Relaxed point defects in C2B5N5 (Pmma)

Each is one defect in a periodic cell, named by the atoms that it adds and removes. Nearby atoms may have rearranged, and its site needn't be the most stable one. Unless it was free, the lattice is the bulk crystal's, which may come from another functional.

One interstitial C atom (B120C49N120, charge -2), relaxed in r2SCAN+rVV10:
289
Lattice="-6.572 0 8.6348 -6.572 0 -8.6348 0 -22.4636 0" pbc="T T T"
B -8.128 -18.753 -6.576
B -8.198 -16.244 -6.483
B -8.207 -13.739 -6.48
B -8.209 -11.237 -6.478
B -8.212 -8.733 -6.477
B -4.93 -8.724 -6.475
B -4.93 -6.216 -6.475
B -4.932 -3.705 -6.469
C -8.229 -21.258 -6.409
C -8.229 -1.225 -6.418
N -8.227 -20.035 -5.751
N -8.205 -17.48 -5.758
N -8.209 -14.975 -5.756
N -8.208 -12.479 -5.758
N -8.211 -9.982 -5.758
N -8.213 -7.483 -5.758
N -8.217 -4.979 -5.758
N -8.224 -2.471 -5.75
C -8.231 -0.018 -5.673
C -4.901 -21.247 -5.123
C -4.929 -1.205 -5.124
N -4.905 -18.714 -5.032
N -4.885 -16.223 -5.032
N -4.905 -13.726 -5.033
N -4.923 -11.227 -5.034
N -4.93 -8.727 -5.035
N -4.93 -6.23 -5.034
N -4.93 -3.74 -5.033
C -4.926 -22.456 -4.417
B -8.226 -19.981 -4.328
B -4.918 -19.965 -4.331
B -8.212 -17.478 -4.348
B -4.912 -17.474 -4.314
B -8.209 -14.985 -4.323
B -4.904 -14.982 -4.314
B -8.209 -12.486 -4.32
B -4.917 -12.481 -4.315
B -8.212 -9.986 -4.318
B -4.928 -9.979 -4.316
B -8.214 -7.488 -4.317
B -4.93 -7.477 -4.316
B -8.216 -4.994 -4.319
B -4.93 -4.979 -4.316
B -8.221 -2.5 -4.304
B -4.932 -2.481 -4.332
C -8.227 -0.012 -4.224
N -8.213 -18.724 -3.611
N -8.211 -16.227 -3.603
N -8.208 -13.728 -3.6
N -8.212 -11.232 -3.599
N -8.214 -8.736 -3.598
N -8.215 -6.243 -3.598
N -8.218 -3.757 -3.6
C -8.227 -21.262 -3.519
C -8.222 -1.224 -3.511
C -4.936 -22.458 -2.962
N -4.942 -20.006 -2.879
N -4.937 -17.49 -2.875
N -4.914 -14.982 -2.873
N -4.918 -12.478 -2.874
N -4.928 -9.976 -2.875
N -4.931 -7.472 -2.876
N -4.93 -4.963 -2.876
N -4.932 -2.448 -2.882
C -4.94 -21.242 -2.216
B -8.207 -18.753 -2.189
B -11.468 -16.24 -2.152
B -8.203 -16.246 -2.172
B -4.921 -16.241 -2.154
B -11.493 -13.735 -2.156
B -8.206 -13.74 -2.163
B -4.914 -13.735 -2.155
B -8.212 -11.237 -2.16
B -4.923 -11.23 -2.157
B -8.215 -8.734 -2.158
B -4.929 -8.724 -2.157
B -1.643 -8.734 -2.158
B -8.216 -6.229 -2.158
B -4.929 -6.216 -2.158
B -1.645 -6.224 -2.158
B -8.217 -3.721 -2.166
B -4.929 -3.705 -2.151
B -1.647 -3.708 -2.164
C -4.934 -1.205 -2.217
C -8.217 -21.257 -2.109
C -1.652 -21.227 -2.102
B -11.425 -18.742 -2.143
B -4.955 -18.743 -2.145
C -8.219 -1.222 -2.105
C -1.648 -1.2 -2.096
N -1.649 -20.01 -1.466
N -8.198 -17.498 -1.452
N -1.624 -17.503 -1.468
C -1.65 -22.459 -1.357
N -8.209 -20.017 -1.448
N -8.201 -14.987 -1.446
N -1.621 -14.991 -1.448
N -8.209 -12.484 -1.442
N -1.633 -12.488 -1.444
N -8.215 -9.984 -1.44
N -1.641 -9.985 -1.442
N -8.216 -7.483 -1.439
N -1.645 -7.481 -1.441
N -8.217 -4.978 -1.44
N -1.647 -4.972 -1.441
N -8.218 -2.465 -1.437
N -1.649 -2.454 -1.435
C -8.216 -0.009 -1.363
C -11.471 -21.244 -0.806
C -4.943 -21.245 -0.804
C -11.501 -1.204 -0.807
C -4.933 -1.205 -0.807
N -11.341 -18.714 -0.718
N -5.001 -18.714 -0.715
N -11.45 -16.227 -0.714
N -4.93 -16.226 -0.715
N -11.486 -13.728 -0.716
N -4.915 -13.727 -0.715
N -11.5 -11.228 -0.716
N -4.922 -11.227 -0.716
N -11.504 -8.728 -0.717
N -4.928 -8.727 -0.717
N -11.505 -6.23 -0.717
N -4.927 -6.229 -0.717
N -11.507 -3.739 -0.715
N -4.926 -3.739 -0.715
C -11.486 -22.454 -0.099
C -4.938 -22.456 -0.099
B -11.423 -19.961 -0.011
B -8.204 -19.978 -0.001
B -4.957 -19.962 -0.01
B -1.574 -19.909 0.05
B -1.533 -17.558 0.033
B -11.409 -17.478 0.009
B -8.193 -17.483 -0.017
B -4.95 -17.476 0.007
B -11.469 -14.984 0.004
B -8.196 -14.988 -0.008
B -4.918 -14.983 0.004
B -1.625 -15.008 0.005
B -11.493 -12.483 0.002
B -8.206 -12.489 -0.003
B -4.917 -12.482 0.002
B -1.635 -12.494 -0.001
B -11.502 -9.98 0.001
B -8.213 -9.987 0
B -4.924 -9.979 0.002
B -1.64 -9.989 -0.001
B -11.504 -7.477 0.001
B -8.215 -7.487 0.001
B -4.927 -7.476 0
B -1.644 -7.486 0
B -11.505 -4.979 0.001
B -8.215 -4.992 0
B -4.925 -4.979 0.002
B -1.647 -4.987 -0.001
B -11.506 -2.481 -0.013
B -8.216 -2.496 0.012
B -4.927 -2.482 -0.013
B -1.653 -2.487 0.016
C -1.654 -22.453 0.11
C -8.212 -0.006 0.09
N -8.192 -18.725 0.7
N -2.358 -18.721 0.711
C -0.738 -18.738 0.715
N -8.19 -16.233 0.706
N -1.615 -16.221 0.722
N -8.199 -13.734 0.713
N -1.634 -13.731 0.716
N -8.21 -11.235 0.717
N -1.638 -11.234 0.717
N -8.214 -8.737 0.719
N -1.641 -8.736 0.717
N -8.214 -6.241 0.72
N -1.645 -6.24 0.718
N -8.215 -3.752 0.716
N -1.649 -3.751 0.716
C -8.208 -21.259 0.795
C -1.653 -21.253 0.812
C -8.214 -1.218 0.8
C -1.658 -1.216 0.81
C -11.477 -22.457 1.355
C -4.941 -22.457 1.356
N -11.374 -20.01 1.439
N -4.983 -20.007 1.439
N -11.349 -17.486 1.448
N -4.99 -17.487 1.445
N -11.449 -14.981 1.444
N -4.93 -14.981 1.443
N -11.488 -12.478 1.443
N -4.919 -12.478 1.443
N -11.5 -9.976 1.442
N -4.924 -9.975 1.442
N -11.502 -7.472 1.441
N -4.926 -7.472 1.441
N -11.503 -4.964 1.441
N -4.925 -4.964 1.442
N -11.503 -2.449 1.436
N -4.929 -2.449 1.437
C -11.446 -21.238 2.098
C -4.953 -21.24 2.099
B -8.199 -18.754 2.133
B -8.194 -16.248 2.145
C -11.498 -1.204 2.1
C -4.932 -1.205 2.101
C -8.209 -21.254 2.207
B -11.432 -18.742 2.165
B -4.942 -18.741 2.167
B -11.426 -16.243 2.161
B -4.941 -16.241 2.161
B -11.475 -13.736 2.161
B -8.2 -13.744 2.154
B -4.92 -13.736 2.161
B -11.496 -11.231 2.16
B -8.208 -11.239 2.157
B -4.922 -11.23 2.16
B -8.213 -8.734 2.16
B -4.926 -8.724 2.16
B -8.213 -6.227 2.16
B -4.926 -6.216 2.16
B -1.643 -6.229 2.158
B -8.214 -3.715 2.152
B -4.927 -3.705 2.167
B -1.649 -3.72 2.152
C -8.213 -1.218 2.211
N -8.207 -20.016 2.862
N -8.195 -17.499 2.858
N -8.197 -14.991 2.867
N -8.204 -12.487 2.873
N -8.211 -9.985 2.877
N -8.213 -7.482 2.878
N -8.213 -4.974 2.876
N -8.213 -2.458 2.879
C -8.212 -0.006 2.954
C -4.941 -21.246 3.512
C -4.934 -1.205 3.511
N -4.921 -18.713 3.603
N -4.928 -16.223 3.602
N -4.923 -13.726 3.602
N -4.926 -11.227 3.601
N -4.929 -8.727 3.6
N -4.929 -6.23 3.6
N -4.932 -3.74 3.603
C -4.933 -22.456 4.219
B -8.216 -19.977 4.317
B -4.919 -19.965 4.305
B -8.205 -17.482 4.301
B -4.907 -17.472 4.322
B -8.201 -14.993 4.312
B -4.919 -14.981 4.321
B -8.204 -12.493 4.316
B -4.925 -12.481 4.32
B -8.211 -9.989 4.318
B -4.929 -9.979 4.319
B -8.214 -7.486 4.319
B -4.931 -7.477 4.318
B -8.215 -4.987 4.318
B -4.932 -4.979 4.319
B -8.215 -2.486 4.333
B -4.933 -2.481 4.304
C -8.217 -0.002 4.41
N -8.216 -18.724 5.005
N -8.205 -16.235 5.021
N -8.201 -13.737 5.029
N -8.209 -11.237 5.034
N -8.214 -8.737 5.036
N -8.216 -6.239 5.036
N -8.215 -3.749 5.033
C -8.221 -21.254 5.11
C -8.216 -1.213 5.12
C -4.926 -22.457 5.674
N -4.895 -20.004 5.755
N -4.88 -17.489 5.76
N -4.914 -14.982 5.761
N -4.927 -12.478 5.76
N -4.932 -9.976 5.759
N -4.933 -7.473 5.759
N -4.935 -4.965 5.76
N -4.936 -2.449 5.754
C -4.908 -21.241 6.418
C -4.932 -1.205 6.418
B -8.21 -18.749 6.452
B -8.201 -16.268 6.477
B -8.199 -13.754 6.477
B -8.209 -11.243 6.476
B -4.93 -11.23 6.478
B -4.933 -8.725 6.477
B -4.934 -6.217 6.477
B -4.936 -3.706 6.484

One interstitial C atom (B120C49N120, charge +1, atomic moments summing to 0.6 μB), loosely relaxed in r2SCAN+rVV10:
289
Lattice="-6.572 0 8.6348 -6.572 0 -8.6348 0 -22.4636 0" pbc="T T T"
C -5.011 -21.242 -6.411
B -4.993 -16.234 -6.365
B -4.943 -13.732 -6.37
B -4.933 -11.232 -6.374
B -4.937 -8.732 -6.374
B -4.945 -6.23 -6.371
B -4.956 -3.725 -6.36
C -4.967 -1.223 -6.426
B -5.086 -18.732 -6.331
N -8.184 -20.007 -5.86
N -8.205 -17.489 -5.866
N -8.217 -14.982 -5.858
N -8.22 -12.48 -5.854
N -8.225 -9.978 -5.853
N -8.23 -7.475 -5.853
N -8.229 -4.968 -5.856
N -8.211 -2.453 -5.853
C -8.191 0.002 -5.774
C -5.018 -21.256 -5.005
C -4.967 -1.216 -5.016
N -5.039 -18.712 -4.904
N -4.964 -16.226 -4.925
N -4.929 -13.73 -4.931
N -4.928 -11.231 -4.934
N -4.933 -8.732 -4.934
N -4.932 -6.236 -4.933
N -4.936 -3.747 -4.928
B -8.121 -19.965 -4.416
B -8.155 -17.462 -4.432
B -8.197 -14.974 -4.418
B -8.216 -12.478 -4.414
B -8.223 -9.981 -4.413
B -8.227 -7.484 -4.414
B -8.221 -4.992 -4.418
B -8.195 -2.495 -4.403
C -8.165 -0.005 -4.325
C -4.967 -0.007 -4.303
B -5.008 -19.966 -4.212
B -4.971 -17.464 -4.196
B -4.931 -14.975 -4.209
B -4.923 -12.479 -4.213
B -4.929 -9.983 -4.214
B -4.931 -7.487 -4.214
B -4.929 -4.994 -4.211
B -4.945 -2.498 -4.225
N -8.088 -18.711 -3.725
N -8.162 -16.224 -3.702
N -8.204 -13.728 -3.697
N -8.219 -11.229 -3.694
N -8.225 -8.73 -3.693
N -8.223 -6.234 -3.695
N -8.209 -3.745 -3.701
C -8.113 -21.254 -3.623
C -8.169 -1.214 -3.613
C -4.943 0 -2.854
N -4.945 -20.009 -2.769
N -4.921 -17.491 -2.762
N -4.911 -14.984 -2.769
N -4.918 -12.481 -2.773
N -4.928 -9.979 -2.775
N -4.928 -7.477 -2.774
N -4.921 -4.969 -2.773
N -4.929 -2.454 -2.775
B -8.043 -18.731 -2.298
B -8.135 -16.233 -2.262
B -8.191 -13.731 -2.257
B -8.214 -11.23 -2.254
B -8.219 -8.729 -2.254
B -8.209 -6.227 -2.257
B -8.188 -3.722 -2.269
C -8.121 -21.241 -2.216
C -8.169 -1.221 -2.202
C -11.231 -21.25 -2.136
C -4.934 -21.246 -2.11
B -11.505 -13.733 -2.055
B -4.913 -13.731 -2.052
B -11.503 -11.231 -2.057
B -4.925 -11.23 -2.055
B -11.507 -8.73 -2.057
B -4.931 -8.73 -2.055
B -11.519 -6.226 -2.055
B -4.925 -6.227 -2.054
C -11.478 -1.219 -2.114
C -4.93 -1.219 -2.113
B -11.382 -18.741 -2.022
B -4.921 -18.741 -2.037
B -11.5 -16.237 -2.049
B -4.908 -16.232 -2.046
B -11.539 -3.719 -2.043
B -4.921 -3.721 -2.045
N -8.038 -20.005 -1.588
C -1.642 -22.458 -1.452
N -1.653 -20.006 -1.537
N -8.082 -17.492 -1.549
N -1.652 -17.492 -1.545
N -8.162 -14.984 -1.54
N -1.646 -14.983 -1.541
N -8.203 -12.481 -1.536
N -1.642 -12.48 -1.537
N -8.217 -9.979 -1.535
N -1.646 -9.977 -1.536
N -8.214 -7.475 -1.535
N -1.653 -7.473 -1.536
N -8.191 -4.967 -1.538
N -1.655 -4.964 -1.538
N -8.165 -2.453 -1.537
N -1.646 -2.449 -1.535
C -8.21 -0.001 -1.458
C -10.956 -21.335 -0.7
C -4.928 -21.25 -0.7
C -11.56 -1.217 -0.697
C -4.927 -1.212 -0.703
N -11.486 -18.713 -0.601
N -4.908 -18.716 -0.605
N -11.562 -16.227 -0.612
N -4.903 -16.226 -0.608
N -11.518 -13.731 -0.615
N -4.915 -13.73 -0.613
N -11.506 -11.232 -0.617
N -4.929 -11.23 -0.616
N -11.51 -8.732 -0.618
N -4.935 -8.73 -0.616
N -11.523 -6.235 -0.616
N -4.927 -6.233 -0.615
N -11.572 -3.746 -0.61
N -4.919 -3.743 -0.611
B -8.525 -19.87 -0.22
B -1.64 -19.964 -0.086
B -8.127 -17.468 -0.104
B -1.653 -17.467 -0.106
B -8.161 -14.975 -0.1
B -1.649 -14.975 -0.101
B -8.202 -12.479 -0.097
B -1.644 -12.478 -0.098
B -8.216 -9.981 -0.096
B -1.647 -9.98 -0.096
B -8.213 -7.484 -0.096
B -1.654 -7.483 -0.097
B -8.18 -4.993 -0.1
B -1.658 -4.989 -0.099
B -8.117 -2.5 -0.089
B -1.651 -2.491 -0.083
C -9.853 -20.63 0.003
C -11.385 -0.041 0.026
C -8.321 -0.039 -0.019
C -4.927 0 0.005
C -1.636 0.002 0.002
B -4.92 -19.966 0.093
B -11.578 -17.469 0.112
B -4.906 -17.47 0.113
B -11.544 -14.977 0.107
B -4.91 -14.976 0.109
B -11.511 -12.481 0.103
B -4.924 -12.48 0.105
B -11.508 -9.983 0.102
B -4.934 -9.981 0.103
B -11.516 -7.487 0.103
B -4.933 -7.484 0.104
B -11.542 -4.995 0.107
B -4.923 -4.99 0.106
B -11.596 -2.501 0.096
B -4.92 -2.492 0.089
B -11.18 -19.87 0.228
N -8.221 -18.712 0.607
N -1.651 -18.714 0.611
N -8.143 -16.225 0.619
N -1.654 -16.225 0.616
N -8.19 -13.729 0.622
N -1.647 -13.728 0.62
N -8.213 -11.23 0.624
N -1.645 -11.229 0.623
N -8.219 -8.73 0.624
N -1.651 -8.73 0.623
N -8.203 -6.233 0.623
N -1.658 -6.232 0.622
N -8.147 -3.744 0.617
N -1.657 -3.742 0.617
C -8.749 -21.333 0.707
C -1.633 -21.248 0.707
C -8.15 -1.216 0.705
C -1.639 -1.21 0.71
C -4.923 -22.459 1.459
N -4.91 -20.008 1.543
N -11.541 -14.985 1.546
N -4.914 -14.986 1.548
N -11.51 -12.483 1.542
N -4.926 -12.482 1.544
N -11.509 -9.981 1.541
N -4.936 -9.979 1.543
N -11.515 -7.478 1.542
N -4.935 -7.474 1.543
N -11.531 -4.971 1.544
N -4.927 -4.965 1.545
N -11.547 -2.455 1.544
N -4.926 -2.45 1.541
C -11.496 -0.002 1.465
N -11.666 -20.007 1.596
N -11.619 -17.492 1.557
N -4.908 -17.494 1.552
B -8.326 -18.739 2.028
B -1.635 -18.739 2.043
B -8.18 -3.718 2.05
C -8.477 -21.248 2.143
C -1.625 -21.244 2.117
B -8.206 -16.236 2.056
B -1.647 -16.231 2.054
B -8.203 -13.731 2.061
B -1.648 -13.729 2.059
B -8.216 -11.229 2.063
B -1.649 -11.229 2.062
B -8.221 -8.728 2.063
B -1.654 -8.729 2.062
B -8.207 -6.224 2.062
B -1.659 -6.226 2.061
B -1.654 -3.719 2.052
C -8.233 -1.217 2.121
C -1.635 -1.217 2.12
C -4.905 -21.244 2.203
C -4.926 -1.214 2.202
B -4.898 -18.743 2.277
B -4.908 -16.236 2.269
B -4.919 -13.732 2.265
B -4.93 -11.231 2.262
B -4.935 -8.729 2.262
B -4.931 -6.224 2.263
B -4.926 -3.716 2.271
N -8.445 -20.016 2.771
N -8.266 -17.499 2.77
N -8.211 -14.986 2.778
N -8.213 -12.48 2.781
N -8.222 -9.977 2.783
N -8.22 -7.473 2.782
N -8.201 -4.962 2.779
N -8.202 -2.441 2.78
C -8.288 -22.453 2.865
C -4.867 -21.248 3.617
C -4.927 -1.206 3.614
N -4.863 -18.721 3.714
N -4.901 -16.231 3.709
N -4.918 -13.731 3.704
N -4.928 -11.23 3.701
N -4.933 -8.729 3.701
N -4.933 -6.23 3.703
N -4.934 -3.738 3.707
B -8.329 -19.967 4.232
B -8.262 -17.47 4.21
B -8.222 -14.976 4.217
B -8.216 -12.478 4.22
B -8.222 -9.98 4.222
B -8.223 -7.481 4.221
B -8.216 -4.986 4.219
B -8.213 -2.486 4.239
C -8.246 -22.457 4.323
C -4.893 -22.459 4.32
B -4.808 -19.969 4.411
B -4.873 -17.472 4.432
B -4.912 -14.978 4.425
B -4.924 -12.48 4.421
B -4.931 -9.981 4.42
B -4.934 -7.483 4.421
B -4.937 -4.988 4.423
B -4.931 -2.487 4.403
N -8.273 -18.719 4.927
N -8.232 -16.228 4.933
N -8.217 -13.729 4.938
N -8.218 -11.229 4.94
N -8.224 -8.728 4.941
N -8.224 -6.228 4.939
N -8.214 -3.737 4.935
C -8.27 -21.246 5.025
C -8.213 -1.205 5.028
C -4.85 -22.455 5.778
N -4.691 -20.017 5.872
N -4.869 -17.5 5.872
N -4.923 -14.987 5.864
N -4.927 -12.482 5.86
N -4.93 -9.979 5.859
N -4.937 -7.474 5.86
N -4.95 -4.964 5.863
N -4.94 -2.443 5.862
C -8.231 -21.242 6.439
B -8.237 -18.741 6.365
B -8.225 -16.234 6.373
B -8.216 -13.73 6.377
B -8.216 -11.229 6.38
B -8.222 -8.727 6.38
B -8.226 -6.223 6.379
B -8.223 -3.715 6.371
C -8.215 -1.212 6.441

One interstitial N atom (B120C48N121, charge +1), loosely relaxed in r2SCAN+rVV10:
289
Lattice="-6.572 0 8.6348 -6.572 0 -8.6348 0 -22.4636 0" pbc="T T T"
B -8.016 -18.74 -6.622
C -7.854 -21.25 -6.498
C -8.13 -1.211 -6.528
B -4.874 -16.247 -6.361
B -4.952 -13.744 -6.366
B -4.975 -11.242 -6.369
B -4.965 -8.741 -6.369
B -4.93 -6.238 -6.366
B -4.885 -3.735 -6.354
N -7.892 -20.016 -5.873
N -8.113 -17.502 -5.878
N -8.229 -14.989 -5.868
N -8.259 -12.482 -5.863
N -8.257 -9.977 -5.862
N -8.244 -7.471 -5.862
N -8.227 -4.959 -5.866
N -8.181 -2.435 -5.869
C -8.053 -22.45 -5.78
C -4.788 -21.263 -4.995
C -4.845 -1.224 -5.009
N -4.783 -18.724 -4.901
N -4.892 -16.238 -4.921
N -4.957 -13.741 -4.926
N -4.974 -11.242 -4.929
N -4.964 -8.742 -4.929
N -4.936 -6.245 -4.927
N -4.896 -3.754 -4.921
B -8.025 -19.966 -4.412
B -8.131 -17.472 -4.437
B -8.22 -14.979 -4.429
B -8.254 -12.479 -4.424
B -8.254 -9.979 -4.423
B -8.237 -7.479 -4.422
B -8.212 -4.983 -4.426
B -8.177 -2.482 -4.408
C -8.113 -22.454 -4.322
C -4.837 -0.011 -4.296
B -4.799 -19.977 -4.207
B -4.863 -17.476 -4.193
B -4.936 -14.987 -4.204
B -4.969 -12.491 -4.208
B -4.97 -9.993 -4.21
B -4.951 -7.497 -4.208
B -4.917 -5.003 -4.206
B -4.871 -2.506 -4.218
N -8.1 -18.719 -3.718
N -8.191 -16.231 -3.713
N -8.242 -13.731 -3.708
N -8.256 -11.229 -3.705
N -8.245 -8.726 -3.704
N -8.22 -6.225 -3.706
N -8.195 -3.732 -3.712
C -8.09 -21.244 -3.619
C -8.164 -1.202 -3.618
N -4.86 -20.018 -2.762
N -4.907 -17.502 -2.757
N -4.95 -14.995 -2.765
N -4.969 -12.492 -2.769
N -4.969 -9.99 -2.77
N -4.951 -7.486 -2.769
N -4.919 -4.978 -2.768
N -4.881 -2.464 -2.769
C -4.858 -0.01 -2.848
B -8.152 -18.74 -2.28
B -1.776 -18.737 -2.302
B -8.201 -16.235 -2.272
B -8.238 -13.73 -2.268
B -8.251 -11.228 -2.266
B -8.239 -8.725 -2.264
B -8.212 -6.22 -2.265
B -8.186 -3.712 -2.275
C -8.144 -21.241 -2.205
C -8.171 -1.209 -2.205
C -4.865 -21.255 -2.105
B -11.537 -11.241 -2.051
B -4.971 -11.241 -2.05
B -11.525 -8.738 -2.051
B -4.962 -8.74 -2.051
C -11.51 -1.224 -2.104
C -4.872 -1.228 -2.105
B -4.895 -18.752 -2.032
B -11.524 -16.249 -2.042
B -4.938 -16.243 -2.043
B -11.528 -13.743 -2.049
B -4.964 -13.741 -2.047
B -11.49 -6.233 -2.049
B -4.938 -6.236 -2.049
B -11.449 -3.726 -2.034
B -4.905 -3.73 -2.039
N -1.778 -20.01 -1.597
N -8.187 -17.493 -1.554
N -1.735 -17.495 -1.559
N -8.224 -14.984 -1.551
C -8.169 -22.457 -1.462
N -8.159 -20.005 -1.546
N -1.699 -14.985 -1.548
N -8.248 -12.48 -1.548
N -1.685 -12.48 -1.545
N -8.247 -9.976 -1.546
N -1.677 -9.977 -1.543
N -8.224 -7.47 -1.546
N -1.664 -7.474 -1.543
N -8.194 -4.961 -1.548
N -1.653 -4.966 -1.547
N -1.645 -2.45 -1.547
N -8.178 -2.447 -1.545
C -1.592 0.002 -1.474
C -11.962 -21.307 -0.675
C -4.876 -21.26 -0.694
C -11.431 -1.217 -0.687
C -4.879 -1.222 -0.696
N -11.546 -18.728 -0.589
N -4.915 -18.726 -0.599
N -11.476 -16.24 -0.605
N -4.951 -16.237 -0.604
N -11.523 -13.742 -0.61
N -4.969 -13.74 -0.608
N -11.542 -11.242 -0.612
N -4.973 -11.24 -0.611
N -11.531 -8.74 -0.612
N -4.965 -8.74 -0.611
N -11.493 -6.241 -0.61
N -4.943 -6.242 -0.609
N -4.911 -3.753 -0.605
N -11.42 -3.75 -0.602
B -1.298 -19.916 -0.221
B -8.185 -19.964 -0.095
B -8.195 -17.467 -0.115
B -1.658 -17.473 -0.118
B -8.226 -14.974 -0.112
B -1.694 -14.978 -0.109
B -8.248 -12.477 -0.108
B -1.687 -12.479 -0.106
B -8.248 -9.979 -0.106
B -1.679 -9.98 -0.104
B -8.226 -7.481 -0.106
B -1.667 -7.481 -0.104
B -8.194 -4.987 -0.108
B -1.665 -4.988 -0.109
B -8.178 -2.49 -0.094
B -1.689 -2.493 -0.101
C -8.183 -22.46 -0.007
N -13.103 -20.602 0
C -11.583 -0.039 0.045
C -4.879 -0.008 0.01
C -1.48 -0.028 -0.041
B -4.896 -19.976 0.097
B -11.451 -17.482 0.119
B -4.935 -17.479 0.117
B -11.495 -14.988 0.113
B -4.962 -14.987 0.114
B -11.537 -12.492 0.109
B -4.973 -12.489 0.11
B -11.541 -9.993 0.107
B -4.971 -9.991 0.108
B -11.517 -7.495 0.108
B -4.956 -7.493 0.108
B -11.462 -5.001 0.112
B -4.929 -4.999 0.112
B -11.393 -2.505 0.105
B -4.898 -2.503 0.097
B -11.754 -19.929 0.219
N -8.187 -18.713 0.602
N -1.513 -18.717 0.588
N -8.212 -16.224 0.606
N -1.677 -16.231 0.607
N -8.242 -13.728 0.61
N -1.69 -13.731 0.612
N -8.254 -11.228 0.613
N -1.685 -11.229 0.614
N -8.242 -8.728 0.613
N -1.675 -8.728 0.615
N -8.212 -6.23 0.612
N -1.664 -6.228 0.614
N -8.184 -3.74 0.608
N -1.679 -3.738 0.607
C -1.097 -21.299 0.679
C -8.191 -21.247 0.697
C -8.185 -1.21 0.699
C -1.639 -1.205 0.69
N -4.918 -20.018 1.548
N -11.542 -12.493 1.548
N -4.975 -12.492 1.549
N -11.546 -9.99 1.546
N -4.972 -9.988 1.548
N -11.523 -7.486 1.547
N -4.956 -7.484 1.548
N -11.474 -4.979 1.55
N -4.896 -2.459 1.548
C -11.468 -0.009 1.477
C -4.893 -0.006 1.465
N -11.283 -20.019 1.599
N -11.383 -17.506 1.561
N -4.941 -17.504 1.557
N -11.493 -14.998 1.552
N -4.964 -14.997 1.554
N -4.928 -4.975 1.552
N -11.432 -2.463 1.552
B -8.209 -18.739 2.035
B -8.224 -16.23 2.045
B -1.626 -16.239 2.044
B -8.246 -13.729 2.05
B -8.193 -3.719 2.043
B -1.652 -3.714 2.039
C -8.204 -21.243 2.108
B -1.681 -13.733 2.05
B -8.256 -11.228 2.052
B -1.687 -11.23 2.053
B -8.245 -8.728 2.053
B -1.678 -8.727 2.054
B -8.217 -6.225 2.052
B -1.665 -6.222 2.053
C -8.195 -1.215 2.109
C -4.921 -21.253 2.208
C -11.371 -21.245 2.233
C -11.426 -1.232 2.219
C -4.894 -1.222 2.208
B -4.945 -18.753 2.281
B -11.314 -18.747 2.306
B -4.957 -16.247 2.275
B -4.97 -13.742 2.27
B -4.973 -11.241 2.267
B -4.964 -8.738 2.267
B -4.94 -6.234 2.269
B -4.91 -3.725 2.277
N -8.22 -20.007 2.765
N -8.225 -17.489 2.76
N -8.241 -14.982 2.768
N -8.256 -12.479 2.771
N -8.256 -9.977 2.773
N -8.235 -7.474 2.773
N -8.205 -4.967 2.77
N -8.197 -2.452 2.771
C -8.206 0.002 2.851
C -4.969 -21.257 3.622
C -4.898 -1.215 3.621
N -4.989 -18.731 3.719
N -4.966 -16.242 3.716
N -4.967 -13.742 3.71
N -4.97 -11.24 3.706
N -4.958 -8.739 3.707
N -4.932 -6.238 3.709
N -4.901 -3.746 3.715
B -8.278 -19.965 4.21
B -8.269 -17.464 4.196
B -8.255 -14.974 4.208
B -8.256 -12.477 4.211
B -8.253 -9.98 4.212
B -8.235 -7.484 4.212
B -8.21 -4.992 4.208
B -8.207 -2.496 4.22
C -8.225 -0.001 4.3
C -4.944 -0.002 4.325
B -5.043 -19.979 4.414
B -4.989 -17.484 4.438
B -4.964 -14.989 4.431
B -4.967 -12.49 4.427
B -4.964 -9.991 4.425
B -4.943 -7.492 4.426
B -4.912 -4.996 4.43
B -4.9 -2.495 4.41
N -8.315 -18.712 4.905
N -8.272 -16.225 4.924
N -8.257 -13.728 4.929
N -8.256 -11.229 4.932
N -8.246 -8.729 4.933
N -8.223 -6.233 4.931
N -8.202 -3.744 4.925
C -8.273 -21.252 4.997
C -8.219 -1.214 5.011
C -5.006 0.001 5.783
N -5.168 -20.029 5.875
N -5 -17.513 5.879
N -4.956 -14.999 5.87
N -4.963 -12.492 5.866
N -4.962 -9.988 5.865
N -4.938 -7.482 5.866
N -4.899 -4.97 5.87
N -4.898 -2.447 5.872
C -8.259 -21.236 6.403
B -8.285 -16.235 6.364
B -8.261 -13.731 6.369
B -8.254 -11.229 6.371
B -8.244 -8.728 6.372
B -8.227 -6.226 6.37
B -8.214 -3.721 6.358
C -8.211 -1.221 6.418
C -5.203 -21.261 6.499
B -5.06 -18.753 6.623
